Relaxed structures: amorphous Fe51Co31B18

A learned potential made each cell by melting and quenching, and DFT then relaxed it at 0 K.

A cell of the glass, with its volume free (B18Co30Fe50), relaxed in r2SCAN:
98
Lattice="10.0661 0 0 0 10.0661 0 0 0 10.0661" pbc="T T T"
B 2.282 0.514 0.052
Co 6.948 3.424 0.078
B 1.297 4.75 0.252
Co 2.371 2.909 0.356
Fe 1.688 6.935 0.377
Co 9.602 6.282 0.607
Fe 4.289 0.877 0.66
Fe 4.644 3.41 0.654
Fe 5.8 8.651 0.842
Co 2.966 8.77 0.821
Fe 0.465 9.142 0.784
Co 8.334 1.839 1.032
Fe 5.938 5.484 1.045
B 6.043 1.943 1.202
Fe 3.324 5.315 1.236
Co 8.212 9.548 1.63
Co 7.582 6.856 1.816
Fe 0.362 2.904 1.917
Fe 8.315 4.46 1.892
Fe 2.068 1.049 2.037
B 9.899 0.721 2.177
Fe 1.237 5.451 2.243
B 2.562 7.232 2.444
Fe 4.792 7.383 2.451
Fe 6.223 0.377 2.645
Fe 6.481 3.264 2.647
B 4.688 4.296 2.551
Co 4.434 2.06 2.698
B 9.446 5.95 2.687
Fe 9.489 7.96 2.731
Co 3.854 9.59 2.748
Co 2.628 3.487 2.809
Fe 1.385 9.119 3.238
Fe 8.483 2.108 3.356
Fe 7.024 8.223 3.587
Fe 6.183 5.539 3.66
Fe 3.638 5.71 3.651
Co 10.037 4.231 3.845
Fe 0.75 1.55 4.045
Fe 8.919 9.924 4.049
Fe 1.004 6.75 4.181
B 4.474 0.85 4.259
Fe 8.34 6.154 4.317
B 5.139 7.104 4.544
Fe 3.17 7.762 4.512
Co 4.81 3.693 4.563
Fe 6.318 1.679 4.739
Co 5.213 9.159 4.71
Fe 2.952 2.205 4.793
Co 7.912 3.899 4.944
Fe 2.117 4.532 4.893
Fe 2.759 9.958 5.069
B 0.561 9.885 5.202
Co 9.101 7.95 5.545
Fe 7.27 9.729 5.772
Fe 8.652 1.767 5.913
Fe 0.566 3.113 5.905
Fe 6.551 7.475 5.974
Fe 4.936 5.551 6.076
Fe 10.044 5.647 6.118
Fe 1.351 8.31 6.311
Fe 4.573 0.8 6.505
Co 2.605 6.154 6.475
Fe 6.228 3.305 6.561
Fe 1.461 1.082 6.684
Co 4.26 8.166 6.717
Fe 7.589 5.593 6.812
B 6.614 1.311 6.913
Fe 3.412 3.371 6.882
Co 9.432 9.854 6.937
B 1.57 4.539 7.03
B 2.869 9.639 7.229
B 8.013 8.213 7.401
Fe 9.061 3.822 7.461
B 9.879 1.728 7.854
B 4.227 6.418 7.856
Co 6.452 9.542 7.926
B 7.139 3.912 8.248
Co 9.818 7.708 8.197
Co 1.265 3.085 8.341
Fe 2.475 7.62 8.341
Co 7.902 1.963 8.356
Co 6.142 7.189 8.392
Co 3.012 1.375 8.476
Co 5.401 2.085 8.524
Fe 0.491 5.575 8.526
Co 5.305 4.753 8.552
Co 1.318 9.605 8.642
Fe 2.871 5.062 8.833
B 3.749 3.197 8.9
Fe 4.279 9.429 8.861
Co 8.964 10.041 9.174
Fe 7.816 5.575 9.333
Fe 7.95 8.061 9.753
Fe 6.696 0.538 9.947
Co 9.477 3.719 9.905
Fe 4.303 6.958 9.88
Co 0.43 1.468 10.026

A cell of the glass, with its volume free (B18Co32Fe52), relaxed in r2SCAN:
102
Lattice="10.2174 0 0 0 10.2174 0 0 0 10.2174" pbc="T T T"
Co 8.376 1.509 0.007
B 1.995 7.085 0.522
Fe 2.672 5.07 0.6
Co 5.498 5.362 0.636
Co 4.606 3.178 0.68
Fe 9.647 3.501 0.772
Co 1.894 2.799 0.917
Co 0.299 5.757 0.917
B 8.707 7.242 1.131
Fe 6.48 7.451 1.134
Fe 7.102 3.576 1.295
Fe 2.55 8.934 1.287
Fe 8.179 9.719 1.337
Fe 0.467 0.83 1.413
Co 3.327 0.981 1.385
Fe 0.194 8.42 1.481
Fe 6.103 1.351 1.635
Fe 5.028 9.282 1.605
Co 4.037 6.847 1.796
B 3.914 4.824 2.063
Fe 7.771 5.769 2.293
B 0.348 2.674 2.418
Fe 8.484 1.981 2.582
B 9.731 6.639 2.61
Co 1.708 6.903 2.66
Fe 1.824 4.216 2.883
Fe 9.686 4.503 2.952
Fe 5.66 4.973 3.01
Fe 4.062 3.058 3.08
Fe 2.015 1.784 3.297
Fe 8.175 8.014 3.274
Co 5.857 7.463 3.428
Fe 4.355 0.546 3.499
Co 3.68 8.363 3.483
Co 1.824 9.674 3.526
Fe 6.995 10.122 3.486
Fe 9.721 0.186 3.568
Co 6.164 2.366 3.805
Fe 3.38 5.786 3.965
Co 7.726 3.977 4.098
B 8.953 6.044 4.116
Fe 0.153 8.037 4.112
Fe 0.056 2.791 4.491
B 5.276 9.105 4.575
Fe 0.877 5.595 4.784
Fe 6.983 6.044 5.014
Fe 4.904 4.526 5.245
Fe 2.207 7.654 5.201
Fe 8.112 1.846 5.448
Fe 4.153 2.084 5.409
Co 2.386 3.661 5.441
Fe 5.972 0.593 5.497
Co 8.598 9.677 5.474
Co 3.455 9.761 5.549
B 10.015 0.983 5.563
Fe 1.806 1.116 5.551
Fe 4.614 7.293 5.559
Co 8.986 7.226 5.728
Fe 6.829 8.311 5.838
Fe 9.155 4.677 5.961
Co 0.771 9.276 6.232
Fe 6.844 3.913 6.4
B 5.099 9.216 6.529
Fe 2.985 5.661 6.665
Co 0.382 2.692 6.832
B 0.938 4.782 6.8
Co 0.635 6.859 7.008
B 2.759 2.182 7.118
B 6.265 2.077 7.176
Co 5.477 5.949 7.23
Co 4.52 3.327 7.362
Fe 3.258 8.19 7.436
Co 7.084 0.218 7.525
Fe 9.524 0.683 7.564
Fe 7.853 6.266 7.634
Fe 9.019 8.578 7.645
Fe 4.6 0.694 7.691
Co 8.246 2.692 7.804
Co 1.889 0.458 7.926
Co 2.08 3.809 8.173
Fe 5.728 8.212 8.183
Fe 9.774 4.606 8.501
Fe 6.407 4.325 8.818
Co 4.105 4.991 8.933
Co 1.83 6.08 8.858
Fe 3.262 2.076 9.248
Co 6.258 2.074 9.24
B 6.214 6.443 9.249
Fe 1.64 8.514 9.165
B 8.177 10.038 9.16
Fe 0.513 2.081 9.264
Fe 9.903 7.064 9.349
Fe 7.783 8.054 9.526
Fe 3.717 9.713 9.515
B 8.104 3.507 9.627
Fe 4.057 7.259 9.731
Co 10.071 9.816 9.707
B 1.021 4.197 9.87
Co 6.24 9.896 9.899
B 1.869 0.444 10.044
Co 8.014 5.607 10.103
B 4.814 1.089 10.198

A cell of the glass, with its volume free (B18Co30Fe50), relaxed in r2SCAN:
98
Lattice="10.078 0 0 0 10.078 0 0 0 10.078" pbc="T T T"
Fe 0.913 7.382 0.038
Fe 9.896 2.782 0.394
Fe 5.385 2.984 0.442
B 3.157 3.256 0.577
Co 3.425 6.765 0.629
B 7.239 9.879 0.702
Fe 0.985 0.483 0.868
Fe 3.52 1.041 0.943
Co 1.64 4.978 0.906
Fe 8.675 8.224 0.983
Fe 6.294 5.139 1.184
Fe 5.412 8.627 1.185
Fe 8.945 5.023 1.412
Fe 8.783 0.833 1.727
Fe 7.606 2.958 1.71
Fe 3.973 4.778 1.827
Fe 2.052 8.715 1.907
Co 1.798 2.772 2.048
B 2.056 6.637 2.02
B 5.134 6.684 1.955
Fe 6.113 1.142 2.064
Fe 0.096 6.66 2.417
Fe 7.301 6.832 2.378
B 5.774 3.654 2.482
B 2.332 0.726 2.589
B 0.665 4.452 2.577
Co 4.155 2.493 2.684
Fe 7.292 9.252 2.871
Fe 4.201 9.823 2.975
Co 9.426 3.112 3.124
Co 3.61 7.355 3.146
Fe 9.765 9.004 3.195
Co 0.585 1.167 3.392
Co 7.552 4.759 3.458
Fe 2.415 5.18 3.462
Co 5.294 5.391 3.659
Co 6.278 2.616 4.079
Fe 5.658 7.873 4.137
B 4.834 1.305 4.191
Fe 8.267 1.305 4.154
Co 1.928 9.383 4.203
Co 2.815 1.55 4.42
Co 1.348 3.346 4.441
Fe 1.388 7.153 4.427
Fe 8.591 7.194 4.359
Co 9.988 5.263 4.461
B 8.417 9.333 4.796
Fe 6.372 0.083 5.024
B 9.92 0.141 4.979
Co 3.755 3.848 4.959
Co 8.345 3.817 5.401
Co 4.089 9.704 5.381
B 1.894 5.181 5.461
Co 3.918 6.352 5.455
Co 6.699 6.28 5.586
Co 10.006 2.085 5.752
Fe 6.012 4.069 5.793
Co 10.072 8.407 5.936
Co 4.746 1.907 6.127
Fe 1.51 0.344 6.239
Co 2.597 8.147 6.215
Co 7.323 2.001 6.403
Fe 7.571 8.351 6.359
Fe 2.383 2.668 6.581
Co 0.47 4.277 6.654
Fe 5.242 8.08 6.813
Fe 8.839 0.238 7.032
Fe 8.546 5.702 6.962
B 4.312 3.644 7.129
Fe 2.871 5.038 7.231
Fe 0.963 6.593 7.312
Co 5.932 0.332 7.434
Fe 5.351 5.59 7.487
Fe 3.502 0.038 7.686
B 6.931 7.002 7.75
Fe 8.962 3.037 7.83
Fe 6.005 2.99 8.163
Co 9.095 7.749 8.218
Fe 0.776 1.52 8.316
Fe 3.275 7.305 8.291
Fe 1.216 9.028 8.268
Fe 3.609 2.314 8.69
B 4.908 8.889 8.735
Co 1.536 3.767 8.814
Fe 7.068 8.866 8.904
B 2.043 5.795 9.119
Fe 9.914 5.301 9.162
B 2.319 0.606 9.315
B 6.034 4.833 9.29
Fe 3.942 4.758 9.372
Fe 5.463 6.961 9.427
Fe 7.629 1.552 9.45
Fe 9.274 9.924 9.514
Co 7.785 3.953 9.589
Fe 7.756 6.363 9.632
Fe 5.423 0.597 9.728
Co 3.265 9.011 9.955
B 1.91 2.164 10.075

A cell of the glass, with its volume free (B18Co32Fe52), relaxed in r2SCAN:
102
Lattice="10.2373 0 0 0 10.2373 0 0 0 10.2373" pbc="T T T"
Co 3.536 5.343 0.084
Co 3.098 0.426 0.204
Co 8.964 8.503 0.426
Fe 5.273 3.439 0.472
Co 2.494 3.249 0.635
Fe 1.479 7.071 0.647
Co 9.806 3.386 0.673
Fe 3.768 7.938 0.669
Fe 6.275 8.547 0.732
Fe 1.285 9.36 0.916
Fe 1.088 1.521 1.234
Fe 9.626 5.757 1.16
B 1.814 5.105 1.308
B 9.772 0.09 1.373
Fe 7.455 2.269 1.429
Fe 5.334 5.997 1.376
B 6.483 0.28 1.557
Fe 7.244 4.628 1.808
Co 4.142 1.92 1.898
B 3.083 6.375 1.933
Fe 4.577 9.771 2.003
B 2.595 0.284 2.244
Fe 7.486 7 2.166
Co 8.219 10.165 2.473
B 5.725 3.282 2.551
B 8.945 3.843 2.569
Fe 3.58 4.284 2.562
Fe 9.944 8.118 2.624
Fe 0.806 3.958 2.803
Fe 2.559 8.363 2.76
Fe 9.582 1.899 2.88
Co 1.157 6.268 2.917
B 6.382 9.349 2.968
Co 5.181 7.652 3.1
Co 6.077 1.2 3.31
Fe 2.26 2.128 3.35
Fe 0.792 10.193 3.321
Co 8.863 5.651 3.596
Co 5.647 5.155 3.77
Co 3.679 0.333 4.034
Fe 7.419 3.19 3.994
Co 3.257 6.164 4.002
Fe 7.88 8.284 3.962
B 7.288 0.005 4.33
B 9.464 3.754 4.338
Fe 4.76 2.823 4.369
B 9.868 9.14 4.775
Co 9.092 0.758 4.938
Fe 1.251 7.829 4.896
Co 0.662 2.479 5.003
B 4.811 6.936 4.977
Fe 2.691 3.945 5.146
Co 0.713 5.236 5.068
Fe 3.438 8.512 5.052
Fe 5.753 9.063 5.178
B 3.135 1.783 5.282
Co 6.825 6.613 5.286
Fe 9.346 7.212 5.428
Fe 1.606 0.185 5.617
Fe 6.478 1.27 5.818
Fe 4.684 5.109 6.049
Co 6.482 3.777 6.085
Fe 8.628 5.052 6.078
Fe 7.945 9.257 6.106
Fe 8.589 2.694 6.288
Fe 2.683 6.295 6.294
Fe 4.092 0.243 6.668
Co 4.485 2.65 6.706
B 6.697 7.866 6.833
Co 10.186 9.187 6.882
Fe 2.245 2.203 7.001
Fe 4.712 7.703 7.017
Co 0.524 3.932 7.083
Co 0.116 1.396 7.204
Co 0.533 6.486 7.241
Fe 2.271 8.559 7.201
Co 8.248 0.66 7.629
Fe 6.631 5.909 7.635
B 7.513 3.946 7.789
Fe 8.527 7.403 7.831
Fe 2.796 4.367 7.911
B 4.293 5.88 7.942
Fe 1.91 0.284 8.413
Fe 6.465 2.047 8.383
Fe 5.272 4.171 8.445
Co 9.106 5.201 8.532
Fe 6.676 9.105 8.482
Co 2.728 6.866 8.714
B 8.856 9.276 8.681
Fe 8.985 2.686 8.773
Co 4.239 9.27 8.829
Fe 3.819 2.188 9.025
Fe 0.428 8.1 8.977
Co 1.188 2.523 9.142
Fe 5.317 6.968 9.349
Fe 1.034 4.993 9.485
B 2.37 8.728 9.505
Co 10.045 0.463 9.555
Co 7.347 4.212 9.795
Fe 7.639 6.559 10.033
Fe 7.807 0.372 10.115
Co 5.465 0.722 10.142
